Relaxed point defects in Y2Mo3O12 (Pbcn)

Each is one defect in a periodic cell, named by the atoms that it adds and removes. Nearby atoms may have rearranged, and its site needn't be the most stable one. Unless it was free, the lattice is the bulk crystal's, which may come from another functional.

One interstitial H atom (HMo12O48Y8, charge +1), loosely relaxed in r2SCAN:
69
Lattice="0 10.0217 0 0 0 10.1294 13.9889 0 0" pbc="T T T"
O 3.78 3.179 0.096
O 3.309 8.195 0.219
Y 12.362 7.489 0.31
Y 8.707 2.489 0.369
O 0.468 8.298 0.642
O 5.018 5.594 0.815
O 2.043 0.672 0.877
O 6.48 3.184 0.947
Mo 4.926 3.907 1.164
Mo 2.016 8.95 1.153
O 1.007 3.676 1.407
O 6.128 8.724 1.421
O 8.143 0.755 1.698
O 13.028 5.789 1.667
O 9.321 3.657 2.176
O 11.694 8.588 2.165
Mo 0.126 4.715 2.535
Mo 6.961 9.788 2.552
O 2.25 8.61 2.865
O 4.375 3.699 2.991
O 5.789 0.861 3.305
H 3.559 4.135 3.282
O 1.326 5.667 3.422
O 13.184 3.729 3.657
O 7.778 8.834 3.782
Mo 9.004 3.959 3.884
Mo 11.987 8.92 3.871
O 12.07 0.639 4.134
O 8.954 5.692 4.181
O 7.428 3.26 4.274
O 13.518 8.185 4.335
Y 1.641 7.509 4.741
Y 5.406 2.455 4.833
O 10.685 8.235 4.846
O 10.269 3.214 4.856
O 3.303 1.863 5.231
O 3.704 6.794 5.259
Y 12.343 2.504 5.353
Y 8.654 7.542 5.417
O 0.473 1.786 5.753
O 6.524 6.833 5.769
O 5.067 4.364 5.931
O 2.008 9.387 5.906
Mo 2.027 1.101 6.195
Mo 4.998 6.104 6.236
O 0.871 6.267 6.435
O 6.196 1.267 6.466
O 12.845 4.225 6.721
O 8.198 9.25 6.848
O 11.696 1.382 7.215
O 9.229 6.404 7.28
Mo 13.987 5.253 7.58
Mo 7.029 0.258 7.653
O 2.319 1.401 7.908
O 4.723 6.41 7.952
O 1.146 4.228 8.448
O 5.833 9.277 8.466
O 13.117 6.263 8.728
O 7.83 1.288 8.829
Mo 11.969 1.048 8.92
Mo 8.978 6.083 8.993
O 11.99 9.334 9.196
O 8.861 4.341 9.268
O 13.521 1.737 9.396
O 7.464 6.83 9.495
Y 1.601 2.463 9.746
Y 5.355 7.567 9.785
O 10.693 1.787 9.896
O 10.305 6.755 9.936

One interstitial H atom (HMo12O48Y8, charge -1), loosely relaxed in r2SCAN:
69
Lattice="0 10.0217 0 0 0 10.1294 13.9889 0 0" pbc="T T T"
O 0.839 7.614 0.01
O 3.675 3.196 0.203
Y 8.662 2.602 0.344
O 3.394 8.346 0.327
Y 12.625 7.644 0.404
O 1.706 0.507 0.619
O 6.508 3.224 0.69
O 5.034 5.668 0.854
Mo 1.764 8.782 1.003
Mo 4.966 3.935 1.15
O 0.883 3.645 1.403
O 6.207 8.811 1.457
H 13.889 9.095 1.547
O 8.192 0.861 1.724
O 12.983 5.815 1.713
O 9.244 3.709 2.225
O 11.467 8.431 2.26
Mo 0.043 4.685 2.553
Mo 7.059 9.846 2.591
O 1.986 8.416 2.737
O 4.694 3.642 2.87
O 5.887 0.836 3.44
O 1.213 5.592 3.508
O 13.055 3.686 3.63
O 7.928 8.844 3.749
Mo 8.987 3.997 3.944
Mo 11.926 8.894 3.885
O 12.031 0.631 4.068
O 8.979 5.73 4.264
O 7.436 3.312 4.414
O 13.442 8.135 4.364
Y 1.573 7.479 4.706
Y 5.323 2.573 4.752
O 10.263 3.221 4.878
O 10.685 8.306 4.999
O 3.275 1.818 5.17
Y 12.319 2.465 5.342
O 3.664 6.864 5.324
Y 8.654 7.599 5.482
O 0.446 1.771 5.704
O 6.514 6.869 5.738
O 1.964 9.373 5.886
O 5.015 4.421 5.988
Mo 2.001 1.09 6.157
Mo 4.984 6.167 6.259
O 6.064 1.374 6.495
O 0.766 6.333 6.479
O 12.831 4.19 6.699
O 8.093 9.363 6.779
O 11.618 1.358 7.181
O 9.297 6.562 7.357
Mo 6.954 0.37 7.641
Mo 13.905 5.269 7.608
O 2.301 1.442 7.854
O 4.778 6.503 7.976
O 1.1 4.286 8.479
O 5.825 9.374 8.524
O 12.927 6.213 8.715
O 7.837 1.405 8.76
Mo 11.953 1.125 8.9
Mo 9.085 6.263 9.092
O 12.114 9.431 9.239
O 13.456 1.943 9.283
O 9.021 4.512 9.382
O 7.549 6.981 9.582
Y 1.611 2.473 9.763
O 10.653 1.81 9.884
Y 5.344 7.617 9.883
O 10.41 6.968 9.987

One interstitial H atom (HMo12O48Y8, atomic moments summing to 0.9 μB), loosely relaxed in r2SCAN:
69
Lattice="0 10.0217 0 0 0 10.1294 13.9889 0 0" pbc="T T T"
O 3.315 8.215 0.206
Y 8.607 2.52 0.311
O 3.694 3.1 0.256
Y 12.351 7.498 0.317
O 0.482 8.198 0.665
O 6.556 3.2 0.764
O 1.935 0.624 0.91
O 5.166 5.704 0.979
Mo 4.976 3.936 1.168
Mo 2.01 8.908 1.166
O 0.877 3.68 1.408
O 6.166 8.792 1.36
O 8.21 0.763 1.693
O 12.946 5.809 1.718
O 9.33 3.634 2.156
O 11.714 8.602 2.178
Mo 7.001 9.813 2.52
Mo 0.059 4.725 2.56
O 2.278 8.571 2.879
O 4.355 3.794 3.047
O 5.829 0.872 3.289
H 3.547 4.279 3.265
O 1.294 5.661 3.423
O 13.135 3.747 3.702
O 7.795 8.807 3.73
Mo 9.01 3.948 3.856
Mo 12 8.914 3.887
O 8.978 5.687 4.142
O 12.089 0.63 4.165
O 7.432 3.271 4.269
O 13.525 8.163 4.352
Y 1.656 7.484 4.748
Y 5.367 2.498 4.752
O 10.271 3.204 4.843
O 10.69 8.229 4.846
O 3.301 1.819 5.257
O 3.705 6.768 5.279
Y 12.326 2.495 5.388
Y 8.639 7.534 5.379
O 0.472 1.788 5.748
O 6.536 6.795 5.794
O 1.973 9.364 5.925
O 5.067 4.339 5.992
Mo 2.013 1.081 6.214
Mo 5 6.08 6.265
O 6.135 1.252 6.412
O 0.876 6.258 6.454
O 12.848 4.219 6.743
O 8.155 9.243 6.761
O 11.705 1.389 7.242
O 9.314 6.419 7.218
Mo 6.984 0.241 7.592
Mo 0.008 5.242 7.603
O 2.288 1.386 7.926
O 4.707 6.397 7.971
O 5.829 9.236 8.428
O 1.16 4.223 8.46
O 7.828 1.259 8.751
O 13.129 6.252 8.754
Mo 9.015 6.099 8.925
Mo 11.975 1.081 8.961
O 8.917 4.36 9.19
O 12.03 9.362 9.25
O 13.511 1.794 9.434
O 7.486 6.835 9.38
Y 1.667 2.474 9.803
Y 5.374 7.5 9.838
O 10.679 1.803 9.906
O 10.309 6.78 9.915
